Relaxed structures: Pm-3m Ba3SnO(110) on Fm-3m HfB12(100)

2 cells of Ba3SnO(110) on 3 of HfB12(100), with [001] along [011]; the film is strained by +1.6% and −4.2% in the plane and +1.2% along its normal. The learned potential PET-MAD placed the film on the substrate, for up to three pairs of terminations. DFT then relaxed up to 6 Å on each side of the interface, with the rest of the substrate held and the rest of the film rigid, and the same atoms of each slab alone.

The interface (108 B, 18 Ba, 9 Hf, 6 O and 6 Sn atoms), relaxed in r2SCAN+rVV10:
147
Lattice="5.2068 0 0 0 15.6205 0 0 0 35.84" pbc="T T F"
B 3.691 0.273 6.69
B 4.933 1.515 6.686
B 3.691 5.48 6.69
B 4.933 6.722 6.686
B 3.691 10.687 6.69
B 4.933 11.929 6.686
B 2.062 0.059 6.956
B 5.146 3.142 6.958
B 2.062 5.266 6.956
B 5.146 8.348 6.958
B 2.062 10.473 6.956
B 5.146 13.555 6.958
Hf 2.689 2.523 7.222
Hf 2.689 7.729 7.222
Hf 2.689 12.936 7.222
B 1.004 4.203 7.831
B 1.004 9.41 7.831
B 1.004 14.616 7.831
B 0.925 0.887 7.925
B 4.324 4.284 7.929
B 0.925 6.094 7.925
B 4.324 9.491 7.929
B 0.925 11.301 7.925
B 4.324 14.698 7.929
B 4.389 0.822 8.182
B 4.389 6.028 8.182
B 4.389 11.235 8.182
B 1.727 1.683 9.236
B 1.737 3.471 9.199
B 3.525 3.482 9.236
B 1.727 6.89 9.236
B 1.737 8.678 9.199
B 3.525 8.689 9.236
B 1.727 12.096 9.236
B 1.737 13.885 9.199
B 3.525 13.896 9.236
B 3.52 1.689 9.341
B 3.52 6.895 9.341
B 3.52 12.102 9.341
Hf 5.205 0.003 10.532
B 2.566 0.817 10.524
B 0.858 2.616 10.492
B 4.39 2.641 10.523
B 2.59 4.35 10.493
Hf 5.205 5.21 10.532
B 2.566 6.024 10.524
B 0.858 7.823 10.492
B 4.39 7.848 10.523
B 2.59 9.557 10.493
Hf 5.205 10.416 10.532
B 2.566 11.231 10.524
B 0.858 13.03 10.492
B 4.39 13.055 10.523
B 2.59 14.764 10.493
B 1.719 1.719 11.764
B 3.487 1.719 11.764
B 1.719 3.487 11.764
B 3.487 3.487 11.764
B 1.719 6.926 11.764
B 3.487 6.926 11.764
B 1.719 8.694 11.764
B 3.487 8.694 11.764
B 1.719 12.133 11.764
B 3.487 12.133 11.764
B 1.719 13.901 11.764
B 3.487 13.901 11.764
B 4.404 0.903 12.929
B 0.831 4.328 12.938
B 4.23 6.072 12.944
B 4.328 9.562 12.923
B 0.957 0.914 12.97
B 4.271 4.318 12.981
B 0.794 6.129 13.019
B 0.862 9.5 12.981
B 0.946 11.292 13.014
B 4.33 11.306 13.007
B 4.391 14.739 12.952
B 0.964 14.759 12.962
Hf 2.528 7.793 13.897
Hf 2.64 2.566 14.026
Hf 2.732 13.159 14.094
B 1.937 0.042 14.178
B 3.615 0.04 14.238
B 0.07 1.813 14.23
B 1.625 5.114 14.227
B 3.317 5.233 14.214
B 4.905 7.019 14.22
B 0.081 12.182 14.236
B 0.1 13.873 14.212
B 0.032 3.517 14.277
B 4.956 8.735 14.305
B 3.523 10.216 14.289
B 1.815 10.305 14.258
B 0.799 6.239 15.279
B 1.077 0.932 15.433
B 4.211 11.436 15.401
B 1.134 14.721 15.398
B 4.527 0.903 15.549
B 4.062 4.264 15.458
B 1.032 9.335 15.482
B 4.583 14.803 15.54
B 4.271 6.019 15.634
B 0.712 11.077 15.584
B 0.526 4.597 15.701
B 4.594 9.775 15.849
B 1.782 7.106 16.176
B 3.089 3.277 16.448
B 1.649 12.104 16.441
B 1.946 2.035 16.459
B 3.387 7.318 16.525
B 2.275 8.575 16.544
B 3.247 12.384 16.466
B 2.05 13.678 16.457
B 3.573 1.716 16.605
B 1.501 3.608 16.55
B 3.67 13.972 16.583
B 3.77 8.914 17.14
Ba 0.777 0.019 18.231
Ba 0.91 10.417 18.401
Ba 3.835 4.869 18.791
Ba 3.45 12.849 19.5
Sn 3.618 8.698 19.689
O 0.871 4.829 20.006
O 0.859 12.577 20.143
Sn 3.45 0.85 20.299
Ba 1.033 6.71 21.468
Ba 0.916 2.994 21.615
Ba 0.891 10.758 21.91
Ba 0.89 14.499 21.959
O 0.918 0.886 23.828
Ba 3.521 0.886 23.828
Sn 3.522 4.79 23.828
O 0.918 8.697 23.828
Ba 3.521 8.697 23.828
Sn 3.522 12.6 23.828
Ba 0.919 3.012 25.647
Ba 0.919 10.822 25.647
Ba 0.919 6.833 25.872
Ba 0.919 14.644 25.872
Sn 3.522 0.921 27.503
Sn 3.522 8.732 27.503
O 0.913 4.371 27.852
O 0.913 12.181 27.852
Ba 3.519 5.015 28.035
Ba 3.519 12.825 28.035
Ba 0.914 2.256 29.253
Ba 0.914 10.066 29.253

The strained slab of Pm-3m Ba3SnO(110) alone (18 Ba, 6 O and 6 Sn atoms), relaxed in r2SCAN+rVV10:
30
Lattice="5.2068 0 0 0 15.6205 0 0 0 24" pbc="T T F"
Ba 0.896 2.023 6.543
Ba 0.893 9.836 6.545
Ba 3.495 4.811 7.82
Ba 3.499 12.621 7.826
O 0.896 4.133 7.956
O 0.893 11.946 7.962
Sn 3.498 0.713 8.345
Sn 3.497 8.523 8.344
Ba 0.896 14.418 10.049
Ba 0.892 2.78 10.145
Ba 0.894 6.609 10.051
Ba 0.895 10.59 10.148
O 0.894 0.685 12.017
Ba 3.498 0.685 12.017
Sn 3.498 4.588 12.017
O 0.894 8.495 12.017
Ba 3.498 8.495 12.017
Sn 3.498 12.399 12.017
Ba 0.895 2.811 13.835
Ba 0.895 10.621 13.835
Ba 0.896 6.632 14.06
Ba 0.896 14.442 14.06
Sn 3.498 0.72 15.691
Sn 3.498 8.53 15.691
O 0.89 4.169 16.04
O 0.89 11.979 16.04
Ba 3.495 4.814 16.223
Ba 3.495 12.624 16.223
Ba 0.89 2.055 17.441
Ba 0.89 9.865 17.441

The interface (108 B, 18 Ba, 9 Hf, 6 O and 6 Sn atoms), relaxed in r2SCAN+rVV10:
147
Lattice="5.2068 0 0 0 15.6205 0 0 0 38.4" pbc="T T F"
B 0.997 0.992 7.692
B 4.22 4.213 7.688
B 0.997 6.199 7.692
B 4.22 9.42 7.688
B 0.997 11.405 7.692
B 4.22 14.627 7.688
B 4.622 0.585 7.786
B 0.588 4.624 7.773
B 4.622 5.792 7.786
B 0.588 9.831 7.773
B 4.622 10.999 7.786
B 0.588 15.038 7.773
B 1.96 1.957 8.528
B 3.253 3.252 8.527
B 1.96 7.164 8.528
B 3.253 8.459 8.527
B 1.96 12.371 8.528
B 3.253 13.666 8.527
B 3.636 1.574 8.749
B 1.576 3.632 8.738
B 3.636 6.781 8.749
B 1.576 8.839 8.738
B 3.636 11.988 8.749
B 1.576 14.046 8.738
B 2.561 0.844 9.938
B 0.848 2.566 9.939
B 4.365 2.642 9.938
B 2.637 4.362 9.938
B 2.561 6.051 9.938
B 0.848 7.772 9.939
B 4.365 7.849 9.938
B 2.637 9.569 9.938
B 2.561 11.258 9.938
B 0.848 12.979 9.939
B 4.365 13.056 9.938
B 2.637 14.776 9.938
Hf 0.002 5.203 10.192
Hf 0.002 10.409 10.192
Hf 0.002 15.616 10.192
B 1.711 1.711 11.206
B 3.48 1.729 11.203
B 1.731 3.478 11.209
B 3.499 3.498 11.203
B 1.711 6.918 11.206
B 3.48 6.935 11.203
B 1.731 8.685 11.209
B 3.499 8.705 11.203
B 1.711 12.125 11.206
B 3.48 12.142 11.203
B 1.731 13.892 11.209
B 3.499 13.912 11.203
B 0.884 0.884 12.407
B 4.323 0.884 12.407
B 0.884 4.323 12.407
B 4.323 4.323 12.407
B 0.884 6.091 12.407
B 4.323 6.091 12.407
B 0.884 9.53 12.407
B 4.323 9.53 12.407
B 0.884 11.298 12.407
B 4.323 11.298 12.407
B 0.884 14.736 12.407
B 4.323 14.736 12.407
Hf 2.595 2.665 13.487
Hf 2.588 7.766 13.514
B 1.783 5.197 13.629
B 1.791 0.088 13.691
B 3.475 0.071 13.724
B 5.18 1.743 13.716
B 5.154 3.426 13.664
B 3.447 5.196 13.668
B 5.159 6.978 13.659
B 5.179 8.656 13.694
B 1.796 10.349 13.671
B 3.47 10.362 13.7
B 5.194 12.172 13.679
Hf 2.637 13.02 13.707
B 5.192 13.865 13.684
B 0.901 4.302 14.857
B 4.303 4.31 14.946
B 0.9 6.09 14.85
B 4.306 6.091 14.936
B 0.942 11.275 14.892
B 0.943 14.755 14.896
B 0.917 0.923 15.013
B 0.922 9.487 14.96
B 4.347 9.501 15.001
B 4.359 11.275 14.953
B 4.361 14.752 14.977
B 4.351 0.906 15.053
B 1.788 3.476 16.037
B 1.8 6.926 16
B 1.84 12.145 16.017
B 1.827 13.884 16.03
B 1.729 1.742 16.348
B 3.51 3.553 16.283
B 3.52 6.856 16.274
B 1.735 8.662 16.272
B 3.64 12.079 16.255
B 3.635 13.918 16.256
B 3.63 8.768 16.379
B 3.644 1.647 16.46
Hf 0.052 5.215 16.959
Hf 0.118 10.458 17.04
Hf 0.132 15.516 17.103
B 2.566 0.537 17.203
B 4.678 7.692 17.208
B 2.554 9.845 17.181
B 4.708 12.996 17.209
B 4.641 2.784 17.309
B 1.075 3.008 17.547
B 2.3 4.322 17.467
B 2.302 6.111 17.45
B 1.09 7.436 17.492
B 2.436 11.461 17.469
B 1.242 13.007 17.453
B 2.445 14.532 17.479
Ba 3.172 8.35 19.714
Ba 3.163 1.976 19.82
Ba 0.876 12.552 20.602
Ba 0.721 4.629 20.834
O 3.251 4.217 21.479
Sn 0.631 0.601 21.613
O 3.161 12.281 21.638
Sn 0.628 8.26 21.856
Ba 3.313 14.161 23.231
Ba 3.277 10.434 23.263
Ba 3.279 2.573 23.424
Ba 3.284 6.277 23.413
Ba 0.674 0.484 25.402
O 3.278 0.485 25.403
Sn 0.674 4.388 25.402
Ba 0.674 8.295 25.402
O 3.278 8.295 25.403
Sn 0.674 12.198 25.402
Ba 3.279 2.61 27.221
Ba 3.279 10.42 27.221
Ba 3.279 6.431 27.446
Ba 3.279 14.242 27.446
Sn 0.675 0.519 29.077
Sn 0.675 8.33 29.077
O 3.273 3.969 29.426
O 3.273 11.779 29.426
Ba 0.672 4.613 29.609
Ba 0.672 12.424 29.609
Ba 3.273 1.854 30.827
Ba 3.273 9.665 30.827
